Relaxed structures from a DFT study of the reaction O-SiH(NMe2)2* + NH3 → O-SiH(NH2)(NMe2)* + HNMe2 (co-reactant's ligand exchange; following O-H* + SiH(NMe2)3 → O-SiH(NMe2)2* + HNMe2; the grafted Si is bonded to one O of the surface) on α-cristobalite SiO2(101) with 4.9 single silanols per nm²

They can include metastable forms and reference structures, such as a clean host or a free molecule. Learned potentials proposed many of the starting structures, and made any amorphous part.

A slab (C4H31N3O64Si33), relaxed in r2SCAN+rVV10 with the first 40 atoms held:
135
Lattice="12.8567 0 0 -2.0524 12.6918 0 0 0 25" pbc="T T F"
H 7.08 2.814 6
H 3.353 5.987 6
H -0.375 9.16 6
H 8.755 12.333 6
H 1.73 0.184 6.474
H 10.859 3.357 6.474
H 7.132 6.53 6.474
H 3.405 9.703 6.474
O 5.86 1.102 7.332
O 2.133 4.275 7.332
O 11.262 7.448 7.332
O 7.535 10.621 7.332
Si 6.589 2.542 7.355
Si 2.862 5.715 7.355
Si -0.866 8.888 7.355
Si 8.264 12.061 7.355
Si 2.254 0.295 7.843
O 9.267 0.518 7.774
Si 11.383 3.467 7.843
O 5.539 3.691 7.774
Si 7.656 6.64 7.843
O 1.812 6.864 7.774
Si 3.929 9.813 7.843
O 10.941 10.037 7.774
O 0 2.816 7.898
O 9.129 5.989 7.898
O 5.402 9.162 7.898
O 1.675 12.335 7.898
Si 5.232 0.017 8.345
O 2.383 1.84 8.29
Si 1.505 3.19 8.345
O 11.512 5.013 8.29
Si 10.634 6.363 8.345
O 7.785 8.186 8.29
Si 6.907 9.536 8.345
O 4.058 11.358 8.29
O 7.806 2.577 8.414
O 4.078 5.75 8.414
O 0.351 8.923 8.414
O 9.481 12.096 8.414
Si 9.105 1.72 8.844
Si 10.777 11.238 8.849
O 10.407 2.675 8.866
Si 5.376 4.889 8.852
O 6.679 5.846 8.864
Si 1.653 8.069 8.857
O 2.956 9.021 8.862
O -0.775 12.191 8.865
O 5.28 0.663 9.818
O 1.507 3.823 9.832
O 10.665 6.998 9.825
O 6.928 10.168 9.83
O 8.911 1.126 10.334
O 5.173 4.289 10.337
O 10.553 10.664 10.343
O 1.483 7.539 10.376
O 1.764 11.684 11.203
Si 4.6 0.407 11.252
O 0.071 2.205 11.316
Si 0.875 3.614 11.301
O 9.172 5.395 11.278
Si 10.005 6.782 11.274
O 5.523 8.529 11.315
Si 6.291 9.952 11.293
O 3.577 1.613 11.571
O 9.007 8.012 11.589
O 5.284 11.173 11.617
O -0.114 4.839 11.655
Si 9.408 1.366 11.851
Si 5.678 4.488 11.863
Si 1.968 7.753 11.911
Si 11.08 10.873 11.859
O -0.307 10.24 12.024
O 10.862 0.716 12.106
O 7.154 3.869 12.066
O 3.433 7.124 12.149
O 9.552 2.933 12.2
O 5.795 6.057 12.215
O -1.648 12.441 12.228
O 2.076 9.313 12.332
O 5.752 0.425 12.389
Si 12.402 1.105 12.382
O 2.06 3.602 12.401
Si 8.687 4.294 12.365
O 11.167 6.796 12.394
Si 4.991 7.444 12.402
O 7.468 9.994 12.406
Si 1.212 10.681 12.358
Si 3.369 2.713 12.744
O 8.35 0.639 12.84
O 4.646 3.705 12.836
Si -0.346 5.978 12.791
Si 8.781 9.116 12.75
Si 5.047 12.301 12.75
O 0.918 6.978 12.862
O 10.055 10.109 12.855
O 8.953 4.903 13.843
O 1.309 11.469 13.768
O 12.521 1.695 13.9
O 5.206 8.015 13.906
H 3.221 0.984 14.132
O 3.064 1.939 14.144
H 0.548 1.948 14.195
H 6.113 8.195 14.183
O 8.447 8.373 14.163
O 4.871 11.579 14.173
O -0.54 5.333 14.267
H 8.814 7.49 14.291
H 11.422 5.026 14.449
H 9.279 4.208 14.496
H 1.97 11.215 14.477
H 10.845 2.554 14.93
H 3.548 9.006 15.133
H 9.295 2.134 15.187
H 7.118 11.182 15.189
N 9.969 2.88 15.338
H 1.806 9.057 15.46
Si 4.376 11.625 15.721
C 2.789 9.372 15.824
N 2.843 10.835 15.915
H 6.149 0.348 16.084
C 7.007 10.895 16.235
H 10.109 2.947 16.339
H 7.472 9.912 16.358
H 0.848 11.119 16.516
N 5.603 10.845 16.602
H 2.954 8.904 16.801
C 1.858 11.369 16.855
H 7.567 11.61 16.854
H 1.939 12.454 16.914
H 1.988 10.952 17.862
C 5.381 10.399 17.961
H 5.78 9.387 18.105
H 4.314 10.372 18.189
H 5.866 11.056 18.698

A slab (C4H31N3O64Si33), relaxed in r2SCAN+rVV10 with the first 40 atoms held:
135
Lattice="12.8567 0 0 -2.0524 12.6918 0 0 0 25" pbc="T T F"
H 7.08 2.814 6
H 3.353 5.987 6
H -0.375 9.16 6
H 8.755 12.333 6
H 1.73 0.184 6.474
H 10.859 3.357 6.474
H 7.132 6.53 6.474
H 3.405 9.703 6.474
O 5.86 1.102 7.332
O 2.133 4.275 7.332
O 11.262 7.448 7.332
O 7.535 10.621 7.332
Si 6.589 2.542 7.355
Si 2.862 5.715 7.355
Si -0.866 8.888 7.355
Si 8.264 12.061 7.355
Si 2.254 0.295 7.843
O 9.267 0.518 7.774
Si 11.383 3.467 7.843
O 5.539 3.691 7.774
Si 7.656 6.64 7.843
O 1.812 6.864 7.774
Si 3.929 9.813 7.843
O 10.941 10.037 7.774
O 0 2.816 7.898
O 9.129 5.989 7.898
O 5.402 9.162 7.898
O 1.675 12.335 7.898
Si 5.232 0.017 8.345
O 2.383 1.84 8.29
Si 1.505 3.19 8.345
O 11.512 5.013 8.29
Si 10.634 6.363 8.345
O 7.785 8.186 8.29
Si 6.907 9.536 8.345
O 4.058 11.358 8.29
O 7.806 2.577 8.414
O 4.078 5.75 8.414
O 0.351 8.923 8.414
O 9.481 12.096 8.414
Si 9.106 1.722 8.844
Si 1.653 8.067 8.848
O 10.41 2.674 8.864
Si 5.374 4.89 8.851
O 6.678 5.844 8.864
O 2.953 9.024 8.863
Si 10.779 11.237 8.853
O -0.775 12.193 8.864
O 5.27 0.667 9.817
O 1.513 3.817 9.834
O 10.691 6.984 9.831
O 6.902 10.166 9.837
O 8.918 1.138 10.336
O 5.141 4.3 10.335
O 1.477 7.495 10.346
O 10.586 10.657 10.349
O 9.182 5.357 11.237
O 1.768 11.679 11.209
Si 4.606 0.401 11.255
O 0.115 2.172 11.323
Si 0.888 3.595 11.302
Si 10.019 6.736 11.273
O 5.542 8.494 11.323
Si 6.301 9.922 11.316
O 3.577 1.594 11.604
O 9.028 7.973 11.581
O -0.118 4.803 11.66
O 5.285 11.117 11.713
Si 5.689 4.473 11.849
Si 9.423 1.38 11.851
Si 1.992 7.708 11.866
Si 11.095 10.85 11.875
O 7.155 3.824 11.981
O 10.877 0.721 12.09
O 3.447 7.06 12.096
O -0.283 10.237 12.075
O 9.562 2.939 12.228
O 5.822 6.033 12.241
O 2.123 9.275 12.244
Si 8.666 4.289 12.35
Si 1.256 10.63 12.336
O -1.645 12.415 12.257
O 5.765 0.405 12.38
Si 12.414 1.089 12.392
O 2.077 3.616 12.402
O 11.163 6.727 12.418
Si 4.993 7.41 12.404
O 7.499 9.952 12.405
O 8.369 0.635 12.824
Si 3.378 2.72 12.752
O 4.67 3.688 12.84
Si -0.328 5.95 12.79
O 0.928 6.969 12.829
Si 8.804 9.064 12.752
Si 5.066 12.305 12.788
O 10.076 10.062 12.854
O 8.811 4.947 13.81
O 1.442 11.327 13.805
O 12.528 1.679 13.907
O 5.132 7.995 13.909
H 0.563 1.858 14.23
O 3.045 1.994 14.174
H 8.775 7.383 14.232
H 6.024 8.171 14.231
O 8.491 8.304 14.158
H 2.285 11.154 14.239
H 3.309 1.07 14.256
O -0.5 5.303 14.27
O 4.828 11.734 14.275
H 9.223 4.307 14.492
H 6.163 1.528 14.605
H 0.283 5.32 14.822
H 10.772 2.831 14.851
H 7.912 12.671 14.866
H 8.786 11.152 15.073
H 9.346 2.261 15.43
N 9.931 3.093 15.36
H 6.892 2.834 15.532
C 6.474 1.823 15.606
C 8.154 11.887 15.584
Si 5.402 11.901 15.81
N 7.47 0.904 16.142
N 6.946 11.264 16.094
H 5.577 1.882 16.239
H 10.223 3.337 16.298
H 7.758 9.342 16.375
H 8.753 12.333 16.39
H 4.469 11.112 16.653
C 7.2 10.104 16.928
H 6.26 9.667 17.267
C 7.879 1.288 17.487
H 8.253 2.318 17.491
H 8.676 0.632 17.842
H 7.788 10.376 17.815
H 7.048 1.245 18.206

A slab (C4H28N2O64Si33), relaxed in r2SCAN+rVV10 with the first 40 atoms held:
131
Lattice="12.8567 0 0 -2.0524 12.6918 0 0 0 25" pbc="T T F"
H 7.08 2.814 6
H 3.353 5.987 6
H -0.375 9.16 6
H 8.755 12.333 6
H 1.73 0.184 6.474
H 10.859 3.357 6.474
H 7.132 6.53 6.474
H 3.405 9.703 6.474
O 5.86 1.102 7.332
O 2.133 4.275 7.332
O 11.262 7.448 7.332
O 7.535 10.621 7.332
Si 6.589 2.542 7.355
Si 2.862 5.715 7.355
Si -0.866 8.888 7.355
Si 8.264 12.061 7.355
Si 2.254 0.294 7.843
O 9.266 0.518 7.774
Si 11.383 3.467 7.843
O 5.539 3.691 7.774
Si 7.656 6.64 7.843
O 1.812 6.864 7.774
Si 3.929 9.813 7.843
O 10.942 10.037 7.774
O 0 2.816 7.898
O 9.129 5.989 7.898
O 5.402 9.162 7.898
O 1.675 12.335 7.898
Si 5.232 0.017 8.345
O 2.383 1.84 8.29
Si 1.505 3.19 8.345
O 11.512 5.013 8.29
Si 10.634 6.363 8.345
O 7.785 8.186 8.29
Si 6.907 9.536 8.345
O 4.058 11.358 8.29
O 7.806 2.577 8.414
O 4.078 5.75 8.414
O 0.351 8.923 8.414
O 9.48 12.096 8.414
Si 9.107 1.721 8.848
O 10.408 2.678 8.863
Si 5.376 4.888 8.855
O 6.678 5.846 8.865
Si 1.651 8.069 8.862
O 2.957 9.018 8.863
Si 10.776 11.238 8.851
O -0.775 12.19 8.865
O 5.282 0.656 9.82
O 1.532 3.831 9.824
O 10.659 7.003 9.824
O 6.905 10.161 9.833
O 8.93 1.148 10.347
O 5.182 4.288 10.345
O 10.536 10.673 10.344
O 1.463 7.55 10.384
Si 4.592 0.378 11.245
O 0.071 2.166 11.233
O 9.157 5.367 11.227
O 1.77 11.647 11.188
Si 0.866 3.578 11.265
Si 9.973 6.766 11.259
O 5.485 8.517 11.316
Si 6.263 9.937 11.295
O 3.554 1.58 11.55
O -0.141 4.794 11.606
O 8.974 7.986 11.594
O 5.258 11.154 11.637
Si 9.402 1.386 11.877
Si 5.64 4.488 11.887
Si 1.913 7.747 11.933
Si 11.052 10.869 11.866
O -0.332 10.244 12.022
O 7.123 3.905 12.144
O 10.864 0.765 12.151
O 9.528 2.957 12.233
O 5.727 6.054 12.249
O 3.38 7.128 12.181
O -1.675 12.433 12.256
O 5.736 0.409 12.39
Si 12.416 1.126 12.374
O 2.026 3.571 12.394
Si 8.665 4.314 12.363
O 11.126 6.756 12.394
Si 4.94 7.453 12.419
O 2.012 9.298 12.388
O 7.445 9.976 12.397
Si 1.182 10.69 12.371
Si 3.334 2.672 12.726
Si -0.397 5.913 12.75
O 8.33 0.64 12.823
O 4.608 3.668 12.834
Si 8.752 9.098 12.753
O 10.03 10.085 12.847
Si 5.04 12.294 12.762
O 0.854 6.931 12.853
O 1.268 11.532 13.747
O -0.198 1.813 13.835
O 8.894 4.994 13.831
O 5.164 8.041 13.914
H 3.158 0.911 14.07
O 3.008 1.871 14.109
H 0.714 1.775 14.156
H 9.804 4.964 14.157
O -0.742 5.178 14.165
H 6.075 8.212 14.189
O 8.407 8.363 14.164
O 4.858 11.605 14.201
H -0.396 4.287 14.293
H 8.727 7.462 14.285
H 1.943 11.341 14.498
H 5.951 1.544 14.553
H 3.434 9.195 15.001
H 1.738 9.23 15.508
C 6.167 1.788 15.592
H 6.976 2.529 15.6
C 2.749 9.562 15.764
N 2.789 11.033 15.825
Si 4.415 11.709 15.761
H 5.27 2.261 16.01
N 6.549 0.605 16.343
H 5.304 10.859 16.585
H 3.025 9.112 16.725
H 0.878 11.221 16.672
C 1.902 11.545 16.874
H 1.924 12.635 16.882
C 6.841 0.883 17.735
H 7.639 1.63 17.82
H 2.182 11.179 17.87
H 5.121 12.67 18.247
H 5.961 1.271 18.266

A slab (C2H24N2O64Si33), relaxed in r2SCAN+rVV10 with the first 40 atoms held:
125
Lattice="12.8567 0 0 -2.0524 12.6918 0 0 0 25" pbc="T T F"
H 7.08 2.814 6
H 3.353 5.987 6
H -0.375 9.16 6
H 8.755 12.333 6
H 1.73 0.184 6.474
H 10.859 3.357 6.474
H 7.132 6.53 6.474
H 3.405 9.703 6.474
O 5.86 1.102 7.332
O 2.133 4.275 7.332
O 11.262 7.448 7.332
O 7.535 10.621 7.332
Si 6.589 2.542 7.355
Si 2.862 5.715 7.355
Si -0.866 8.888 7.355
Si 8.264 12.061 7.355
Si 2.254 0.295 7.843
O 9.267 0.518 7.774
Si 11.383 3.467 7.843
O 5.539 3.691 7.774
Si 7.656 6.64 7.843
O 1.812 6.864 7.774
Si 3.929 9.813 7.843
O 10.941 10.037 7.774
O 0 2.816 7.898
O 9.129 5.989 7.898
O 5.402 9.162 7.898
O 1.675 12.335 7.898
Si 5.232 0.017 8.345
O 2.383 1.84 8.29
Si 1.505 3.19 8.345
O 11.512 5.013 8.29
Si 10.634 6.363 8.345
O 7.785 8.186 8.29
Si 6.907 9.536 8.345
O 4.058 11.358 8.29
O 7.806 2.577 8.414
O 4.078 5.75 8.414
O 0.351 8.923 8.414
O 9.481 12.096 8.414
Si 9.108 1.722 8.85
O 10.409 2.677 8.863
Si 5.377 4.892 8.856
O 6.68 5.847 8.863
Si 1.646 8.065 8.852
O 2.954 9.015 8.866
Si 10.779 11.238 8.851
O -0.774 12.191 8.865
O 5.263 0.644 9.827
O 1.541 3.832 9.823
O 10.691 7.008 9.816
O 6.899 10.143 9.849
O 1.413 7.502 10.347
O 10.557 10.671 10.346
O 8.937 1.159 10.355
O 5.186 4.325 10.358
O 0.126 2.129 11.225
O 9.195 5.345 11.189
Si 10.001 6.749 11.241
Si 4.61 0.379 11.273
Si 0.885 3.559 11.265
Si 6.289 9.918 11.328
O 1.793 11.644 11.259
O 5.48 8.516 11.357
O 3.573 1.575 11.6
O -0.156 4.745 11.608
O 8.989 7.963 11.553
O 5.302 11.141 11.711
Si 9.432 1.393 11.879
Si 5.66 4.516 11.897
Si 1.915 7.663 11.877
Si 11.08 10.847 11.868
O 3.381 7.014 12.035
O -0.303 10.218 12.022
O 10.895 0.768 12.134
O 7.145 3.92 12.118
O 9.549 2.961 12.252
Si 8.686 4.321 12.343
O 5.756 6.073 12.312
O 2.05 9.214 12.32
O -1.651 12.406 12.278
O 5.78 0.436 12.385
Si 12.45 1.106 12.372
O 2.044 3.579 12.393
O 11.146 6.737 12.382
Si 4.893 7.436 12.418
O 7.472 9.905 12.432
Si 1.224 10.608 12.377
Si 3.356 2.699 12.746
Si -0.394 5.873 12.746
O 8.38 0.639 12.842
O 4.631 3.69 12.836
O 0.877 6.869 12.837
Si 8.802 9.037 12.753
O 10.053 10.06 12.839
Si 5.067 12.323 12.794
O -0.175 1.805 13.83
O 8.898 5.047 13.793
O 1.382 11.309 13.828
O 4.888 8.029 13.921
H 9.802 5.02 14.139
H 8.633 7.277 14.117
H 0.734 1.771 14.16
O 3.01 1.96 14.158
O -0.744 5.15 14.165
O 8.62 8.242 14.156
H 3.338 1.059 14.266
H -0.419 4.251 14.287
H 5.57 8.615 14.312
O 4.853 11.737 14.269
H 1.993 10.851 14.464
H 7.33 11.337 14.95
H 3.272 9.079 14.955
N 3.176 9.944 15.483
Si 4.624 10.875 15.614
H 8.131 9.941 15.681
N 6.034 9.887 15.775
C 7.299 10.636 15.784
H 2.674 9.767 16.342
H 6.855 8.154 16.621
H 7.431 11.199 16.719
H 4.42 11.806 16.75
H 5.101 8.289 16.781
C 6.034 8.851 16.809
H 6.168 9.266 17.818

A slab (C2H24N2O64Si33), relaxed in r2SCAN+rVV10 with the first 40 atoms held:
125
Lattice="12.8567 0 0 -2.0524 12.6918 0 0 0 25" pbc="T T F"
H 7.08 2.814 6
H 3.353 5.987 6
H -0.375 9.16 6
H 8.755 12.333 6
H 1.73 0.184 6.474
H 10.859 3.357 6.474
H 7.132 6.53 6.474
H 3.405 9.703 6.474
O 5.86 1.102 7.332
O 2.133 4.275 7.332
O 11.262 7.448 7.332
O 7.535 10.621 7.332
Si 6.589 2.542 7.355
Si 2.862 5.715 7.355
Si -0.866 8.888 7.355
Si 8.264 12.061 7.355
Si 2.254 0.295 7.843
O 9.267 0.518 7.774
Si 11.383 3.467 7.843
O 5.539 3.691 7.774
Si 7.656 6.64 7.843
O 1.812 6.864 7.774
Si 3.929 9.813 7.843
O 10.941 10.037 7.774
O 0 2.816 7.898
O 9.129 5.989 7.898
O 5.402 9.162 7.898
O 1.675 12.335 7.898
Si 5.232 0.017 8.345
O 2.383 1.84 8.29
Si 1.505 3.19 8.345
O 11.512 5.013 8.29
Si 10.634 6.363 8.345
O 7.785 8.186 8.29
Si 6.907 9.536 8.345
O 4.058 11.358 8.29
O 7.806 2.577 8.414
O 4.078 5.75 8.414
O 0.351 8.923 8.414
O 9.481 12.096 8.414
Si 9.109 1.724 8.846
Si 1.643 8.063 8.849
Si 10.781 11.239 8.849
O 10.409 2.679 8.862
Si 5.377 4.892 8.858
O 6.68 5.847 8.863
O 2.953 9.012 8.867
O -0.773 12.194 8.864
O 5.275 0.638 9.835
O 1.54 3.834 9.821
O 10.672 7.014 9.817
O 6.906 10.12 9.856
O 8.947 1.153 10.346
O 1.363 7.487 10.329
O 10.587 10.672 10.349
O 5.195 4.324 10.361
O 0.106 2.139 11.216
O 9.195 5.357 11.21
O 1.811 11.617 11.233
Si 4.619 0.356 11.279
Si 0.88 3.562 11.26
Si 10.004 6.758 11.254
Si 6.293 9.907 11.337
O 5.501 8.505 11.414
O 3.577 1.544 11.618
O -0.157 4.746 11.609
O 8.997 7.97 11.6
O 5.308 11.142 11.681
Si 1.923 7.626 11.84
Si 9.43 1.396 11.87
Si 5.663 4.515 11.904
O 3.383 6.959 11.894
Si -1.751 10.87 11.87
O 10.889 0.763 12.147
O 7.149 3.919 12.129
O -0.285 10.239 12.07
O 9.556 2.963 12.239
O 5.748 6.064 12.337
O 2.075 9.181 12.263
O -1.637 12.431 12.269
O 5.759 0.371 12.428
Si 12.444 1.12 12.369
O 2.043 3.565 12.382
Si 8.69 4.321 12.355
O 11.163 6.751 12.382
Si 4.845 7.411 12.429
O 7.487 9.944 12.439
Si 1.264 10.571 12.351
Si 3.355 2.689 12.744
Si -0.384 5.876 12.748
O 8.355 0.659 12.815
O 4.636 3.668 12.831
O 0.9 6.852 12.832
Si 8.82 9.082 12.76
O 10.073 10.094 12.84
Si 5.083 12.295 12.796
O -0.181 1.816 13.828
O 8.911 5.022 13.814
O 1.448 11.254 13.824
O 4.678 7.948 13.922
H 9.823 5.012 14.141
H 0.731 1.79 14.153
O 2.989 1.977 14.166
O -0.754 5.157 14.163
H 8.625 7.392 14.215
O 8.639 8.357 14.208
H 3.349 1.095 14.314
H -0.402 4.272 14.31
H 2.288 11.081 14.263
O 4.91 11.655 14.266
H 5.247 8.582 14.428
H 9.13 12.098 14.828
H 9.727 1.449 15.021
H 7.086 9.254 15.176
N 6.186 9.559 15.538
Si 5.812 11.245 15.589
H 8.124 1.277 15.741
H 8.633 10.641 15.701
C 8.583 11.729 15.705
N 7.211 12.196 15.699
C 9.163 0.948 15.816
H 6.01 9.068 16.406
H 9.111 12.086 16.599
H 4.869 11.453 16.711
H 9.561 1.291 16.779

A slab (C2H24N2O64Si33), relaxed in r2SCAN+rVV10 with the first 40 atoms held:
125
Lattice="12.8567 0 0 -2.0524 12.6918 0 0 0 25" pbc="T T F"
H 7.08 2.814 6
H 3.353 5.987 6
H -0.375 9.16 6
H 8.755 12.333 6
H 1.73 0.184 6.474
H 10.859 3.357 6.474
H 7.132 6.53 6.474
H 3.405 9.703 6.474
O 5.86 1.102 7.332
O 2.133 4.275 7.332
O 11.262 7.448 7.332
O 7.535 10.621 7.332
Si 6.589 2.542 7.355
Si 2.862 5.715 7.355
Si -0.866 8.888 7.355
Si 8.264 12.061 7.355
Si 2.254 0.295 7.843
O 9.267 0.518 7.774
Si 11.383 3.467 7.843
O 5.539 3.691 7.774
Si 7.656 6.64 7.843
O 1.812 6.864 7.774
Si 3.929 9.813 7.843
O 10.941 10.037 7.774
O 0 2.816 7.898
O 9.129 5.989 7.898
O 5.402 9.162 7.898
O 1.675 12.335 7.898
Si 5.232 0.017 8.345
O 2.383 1.84 8.29
Si 1.505 3.19 8.345
O 11.512 5.013 8.29
Si 10.634 6.363 8.345
O 7.785 8.186 8.29
Si 6.907 9.536 8.345
O 4.058 11.358 8.29
O 7.806 2.577 8.414
O 4.078 5.75 8.414
O 0.351 8.923 8.414
O 9.481 12.096 8.414
Si 9.106 1.721 8.847
Si 10.775 11.238 8.85
O 10.408 2.676 8.863
Si 5.377 4.888 8.852
O 6.679 5.846 8.865
Si 1.651 8.069 8.863
O 2.957 9.018 8.862
O -0.774 12.188 8.866
O 5.294 0.651 9.82
O 1.539 3.814 9.834
O 10.665 7.003 9.823
O 6.897 10.166 9.833
O 8.915 1.148 10.343
O 5.186 4.282 10.339
O 10.524 10.678 10.343
O 1.465 7.553 10.387
Si 4.604 0.364 11.243
O 0.076 2.143 11.235
O 9.184 5.345 11.217
O 1.791 11.628 11.183
Si 0.88 3.549 11.277
Si 9.988 6.751 11.258
O 5.498 8.509 11.315
Si 6.269 9.934 11.301
O 3.555 1.56 11.535
O -0.121 4.767 11.625
O 8.979 7.96 11.601
O 5.261 11.138 11.674
Si 9.4 1.373 11.869
Si 5.654 4.482 11.877
Si 1.92 7.74 11.936
Si 11.053 10.854 11.861
O -0.328 10.23 11.983
O 10.86 0.734 12.114
O 7.139 3.898 12.129
O 9.542 2.94 12.236
O 5.738 6.046 12.241
O 3.391 7.125 12.174
O -1.674 12.414 12.277
O 5.738 0.407 12.395
Si 12.404 1.102 12.367
O 2.032 3.516 12.416
Si 8.681 4.3 12.356
O 11.145 6.741 12.389
Si 4.951 7.445 12.416
O 2.009 9.288 12.405
O 7.462 9.966 12.391
Si 1.178 10.679 12.359
Si 3.365 2.645 12.721
O 8.336 0.632 12.827
O 4.622 3.66 12.822
Si -0.382 5.897 12.756
Si 8.761 9.079 12.753
O 10.046 10.057 12.846
Si 5.038 12.294 12.785
O 0.87 6.913 12.856
O 1.221 11.536 13.729
O -0.255 1.796 13.833
O 8.903 4.985 13.822
O 5.179 8.024 13.912
H 3.132 0.851 14.001
O 3.147 1.821 14.115
H 9.813 4.962 14.149
H 0.623 1.709 14.222
O -0.733 5.172 14.175
H 6.088 8.203 14.184
O 8.411 8.35 14.167
O 4.848 11.631 14.242
H -0.398 4.277 14.3
H 8.719 7.444 14.284
H 1.871 11.358 14.506
H 3.638 9.426 14.95
H 5.065 1.462 15.229
H 1.988 9.187 15.544
C 2.945 9.677 15.75
Si 4.194 12.105 15.669
N 5.799 1.039 15.78
N 2.745 11.133 15.824
H 6.448 1.728 16.123
H 3.337 9.277 16.693
H 0.848 10.994 16.712
H 5.191 11.821 16.723
C 1.81 11.479 16.902
H 1.662 12.556 16.938
H 2.174 11.142 17.88

A slab (C2H24N2O64Si33), relaxed in r2SCAN+rVV10 with the first 40 atoms held:
125
Lattice="12.8567 0 0 -2.0524 12.6918 0 0 0 25" pbc="T T F"
H 7.08 2.814 6
H 3.353 5.987 6
H -0.375 9.16 6
H 8.755 12.333 6
H 1.73 0.184 6.474
H 10.859 3.357 6.474
H 7.132 6.53 6.474
H 3.405 9.703 6.474
O 5.86 1.102 7.332
O 2.133 4.275 7.332
O 11.262 7.448 7.332
O 7.535 10.621 7.332
Si 6.589 2.542 7.355
Si 2.862 5.715 7.355
Si -0.866 8.888 7.355
Si 8.264 12.061 7.355
Si 2.254 0.294 7.843
O 9.266 0.518 7.774
Si 11.383 3.467 7.843
O 5.539 3.691 7.774
Si 7.656 6.64 7.843
O 1.812 6.864 7.774
Si 3.929 9.813 7.843
O 10.942 10.037 7.774
O 0 2.816 7.898
O 9.129 5.989 7.898
O 5.402 9.162 7.898
O 1.675 12.335 7.898
Si 5.232 0.017 8.345
O 2.383 1.84 8.29
Si 1.505 3.19 8.345
O 11.512 5.013 8.29
Si 10.634 6.363 8.345
O 7.785 8.186 8.29
Si 6.907 9.536 8.345
O 4.058 11.358 8.29
O 7.806 2.577 8.414
O 4.078 5.75 8.414
O 0.351 8.923 8.414
O 9.48 12.096 8.414
Si 9.109 1.721 8.847
Si 10.773 11.236 8.849
O 10.408 2.679 8.863
Si 5.379 4.893 8.853
O 6.679 5.85 8.863
Si 1.649 8.066 8.854
O 2.954 9.018 8.865
O -0.774 12.186 8.866
O 5.264 0.632 9.834
O 1.55 3.817 9.833
O 10.675 7.016 9.817
O 6.898 10.167 9.834
O 8.946 1.147 10.346
O 10.506 10.66 10.331
O 5.205 4.319 10.354
O 1.448 7.495 10.353
O 0.135 2.12 11.241
O 9.2 5.353 11.2
Si 4.608 0.39 11.286
Si 0.903 3.545 11.282
Si 10.002 6.757 11.252
O 5.483 8.539 11.331
Si 6.282 9.948 11.307
O 1.778 11.665 11.288
O 3.601 1.612 11.6
O -0.13 4.74 11.622
O 8.987 7.957 11.602
O 5.294 11.168 11.687
Si 11.069 10.819 11.839
Si 9.453 1.391 11.864
Si 5.689 4.527 11.885
Si 1.93 7.682 11.889
O -0.32 10.167 11.908
O 10.908 0.751 12.126
O 7.166 3.92 12.131
O 3.402 7.057 12.101
O 9.581 2.96 12.218
O -1.638 12.375 12.248
Si 8.712 4.313 12.347
O 5.793 6.093 12.268
O 2.05 9.236 12.31
O 5.779 0.443 12.404
Si 12.467 1.075 12.371
O 2.05 3.556 12.426
O 11.161 6.737 12.381
Si 4.932 7.454 12.405
O 7.476 9.963 12.396
Si 1.171 10.6 12.36
Si -0.376 5.878 12.747
O 8.382 0.669 12.828
Si 3.393 2.715 12.769
O 4.652 3.733 12.837
O 0.891 6.877 12.838
Si 8.774 9.073 12.758
O 10.065 10.042 12.844
Si 5.082 12.34 12.781
O -0.151 1.739 13.842
O 8.943 4.999 13.811
O 1.177 11.251 13.83
O 5.043 8.066 13.912
H 9.855 4.97 14.136
H 0.746 1.646 14.191
O 3.124 1.992 14.197
O -0.735 5.168 14.172
H 5.938 8.239 14.232
O 8.425 8.344 14.172
H -0.358 4.296 14.33
H 8.722 7.434 14.28
O 4.93 11.719 14.259
H 3.732 1.276 14.467
H 1.808 10.869 14.496
H 6.704 1.713 15.113
H 3.512 9.536 15.088
N 3.078 10.317 15.578
Si 4.096 11.715 15.646
H 5.275 2.542 15.727
N 5.161 0.441 15.799
C 5.935 1.686 15.888
H 2.674 9.971 16.438
H 1.438 12.201 16.682
C 4.124 0.385 16.832
H 3.485 1.269 16.757
H 5.079 11.666 16.758
H 6.424 1.808 16.865
H 4.537 0.362 17.852
